Relaxed point defects in Hf4Al3C6 (P63/mmc)

Each is one defect in a periodic cell, named by the atoms that it adds and removes. Nearby atoms may have rearranged, and its site needn't be the most stable one. Unless it was free, the lattice is the bulk crystal's, which may come from another functional.

One C vacancy (Al42C83Hf56), relaxed in r2SCAN:
181
Lattice="-8.2865 -2.8705 0 6.6292 -5.7411 0 0 0 32.7253" pbc="T T T"
C -3.309 -5.757 0
C -0.011 -5.754 0
C 3.331 -5.744 0
C -4.988 -2.867 0
C -1.646 -2.858 0
C 1.652 -2.855 0
Hf 1.642 -6.71 1.309
Hf -3.315 -3.827 1.307
Hf -0.002 -3.808 1.309
Hf 3.332 -3.835 1.309
Hf -1.652 -6.618 1.359
Hf -6.563 -3.872 1.359
Hf -1.729 -0.992 1.359
C -0.01 -7.655 2.701
C -4.987 -4.777 2.674
C -1.656 -4.8 2.674
C 1.657 -4.784 2.7
C 4.977 -4.793 2.701
C -3.301 -1.904 2.674
C 0.005 -1.905 2.701
Hf -3.329 -5.728 3.926
Hf 0.009 -5.733 3.934
Hf 3.303 -5.737 3.934
Hf -4.953 -2.865 3.926
Hf -1.661 -2.89 3.926
Hf 1.66 -2.883 3.934
Hf 0 0 3.908
C 1.662 -6.691 5.443
C -3.315 -3.827 5.433
C 0.003 -3.835 5.443
C 3.306 -3.827 5.443
C -1.656 -6.686 5.516
C -6.62 -3.835 5.516
C -1.668 -0.961 5.516
Al 0.026 -7.641 6.16
Al -4.939 -4.799 6.176
Al 1.657 -4.784 6.188
Al 4.947 -4.769 6.16
Al -1.661 -4.748 6.176
Al -3.344 -1.935 6.176
Al -0.001 -1.943 6.16
Al -1.656 -6.697 8.054
Al -6.629 -3.828 8.054
Al -1.658 -0.956 8.054
C -0.001 -7.656 8.177
C -4.972 -4.784 8.186
C -1.658 -4.784 8.186
C 1.657 -4.784 8.192
C 4.973 -4.784 8.177
C -3.314 -1.914 8.186
C -0.001 -1.912 8.177
Al 1.656 -6.7 8.263
Al -3.315 -3.827 8.297
Al -0.001 -3.825 8.263
Al 3.317 -3.828 8.263
Al -0.028 -7.673 10.185
Al -5.007 -4.769 10.198
Al -1.653 -4.822 10.198
Al 1.657 -4.784 10.211
Al 5.002 -4.8 10.185
Al -3.284 -1.891 10.198
Al -0.002 -1.88 10.185
C -1.656 -6.708 10.941
C 1.653 -6.705 10.87
C -6.639 -3.824 10.941
C -3.315 -3.827 10.856
C -0.004 -3.82 10.87
C 3.323 -3.827 10.87
C -1.649 -0.95 10.941
Hf -3.314 -5.747 12.446
Hf -4.977 -2.868 12.446
Hf -1.653 -2.867 12.446
Hf -0.003 -5.748 12.454
Hf 3.322 -5.74 12.454
Hf 1.653 -2.864 12.454
Hf 0 0 12.461
C 0.005 -7.653 13.668
C -4.972 -4.783 13.659
C -1.658 -4.785 13.659
C 1.657 -4.784 13.66
C 4.968 -4.781 13.668
C -3.314 -1.914 13.659
C -0.001 -1.919 13.668
Hf -1.659 -6.697 15.064
Hf 1.658 -6.697 15.062
Hf -6.628 -3.826 15.064
Hf -3.315 -3.827 15.057
Hf 0 -3.828 15.062
Hf 3.314 -3.827 15.062
Hf -1.657 -0.958 15.064
C -3.315 -5.74 16.362
C 0.001 -5.74 16.364
C 3.314 -5.74 16.364
C -4.971 -2.871 16.362
C -1.658 -2.871 16.362
C 1.657 -2.872 16.364
C 0 0 16.363
Hf 0 -7.653 17.661
Hf -4.971 -4.784 17.664
Hf -1.658 -4.783 17.664
Hf 1.657 -4.784 17.668
Hf 4.971 -4.785 17.661
Hf -3.315 -1.914 17.664
Hf 0.001 -1.914 17.661
C -1.656 -6.692 19.057
C 1.656 -6.698 19.066
C -6.625 -3.831 19.057
C -3.315 -3.827 19.065
C 0.001 -3.827 19.066
C 3.315 -3.828 19.066
C -1.663 -0.959 19.057
Hf -3.31 -5.747 20.271
Hf -0.005 -5.744 20.279
Hf 3.32 -5.744 20.279
Hf -4.98 -2.872 20.271
Hf -1.654 -2.863 20.271
Hf 1.657 -2.865 20.279
Hf 0 0 20.264
C -0.008 -7.661 21.785
C 4.981 -4.788 21.785
C -0.002 -1.904 21.785
C -4.98 -4.784 21.855
C -1.653 -4.791 21.855
C 1.657 -4.784 21.869
C -3.311 -1.906 21.855
Al -1.656 -6.731 22.54
Al 1.627 -6.721 22.527
Al -6.659 -3.812 22.54
Al -3.315 -3.827 22.514
Al -0.005 -3.789 22.527
Al 3.35 -3.842 22.527
Al -1.629 -0.939 22.54
Al 1.657 -4.784 24.428
C -1.657 -6.699 24.548
C 1.657 -6.698 24.539
Al -4.974 -4.784 24.462
Al -1.656 -4.786 24.462
C -6.631 -3.827 24.548
C -3.315 -3.827 24.533
C 0 -3.827 24.539
C 3.315 -3.828 24.539
Al -3.313 -1.912 24.462
C -1.657 -0.956 24.548
Al 0.001 -7.655 24.672
Al 4.972 -4.783 24.672
Al -0.001 -1.914 24.672
Al 1.687 -6.677 26.55
Al 0.004 -3.864 26.55
Al -3.315 -3.827 26.537
Al 3.281 -3.812 26.55
Al -1.656 -6.669 26.566
Al -6.605 -3.843 26.566
Al -1.683 -0.97 26.566
C 0.011 -7.65 27.209
C 4.963 -4.777 27.209
C -0.002 -1.925 27.209
C -4.964 -4.785 27.283
C -1.661 -4.777 27.283
C 1.657 -4.784 27.293
C -3.319 -1.92 27.283
Hf -3.317 -5.729 28.791
Hf 0.004 -5.722 28.799
Hf 3.296 -5.747 28.799
Hf -4.96 -2.875 28.791
Hf -1.667 -2.879 28.791
Hf 1.672 -2.884 28.799
Hf 0 0 28.817
C -1.662 -6.707 30.025
C -6.634 -3.819 30.025
C -3.315 -3.827 30.025
C -1.647 -0.957 30.025
C 1.644 -6.707 30.052
C -0.001 -3.811 30.052
C 3.329 -3.834 30.052
Hf 0.072 -7.62 31.367
Hf -4.99 -4.777 31.416
Hf -1.655 -4.803 31.416
Hf 1.657 -4.784 31.418
Hf 4.906 -4.74 31.367
Hf -0.005 -1.993 31.367
Hf -3.299 -1.902 31.416
